Relaxed crystal structures

YGaO3 (P63cm), relaxed in HSEsol:
{"group": "P6_3cm", "cell": {"a": 5.997, "c": 11.527}, "sites": [["Y", "2a", 0, 0, 0], ["Y", "4b", "1/3", "2/3", 0.0408], ["Ga", "6c", 0.3343, 0, 0.2743], ["O", "2a", 0, 0, 0.2957], ["O", "4b", "1/3", "2/3", 0.2567], ["O", "6c", 0.3073, 0, 0.1122], ["O", "6c", 0.3588, 0, 0.4355]]}
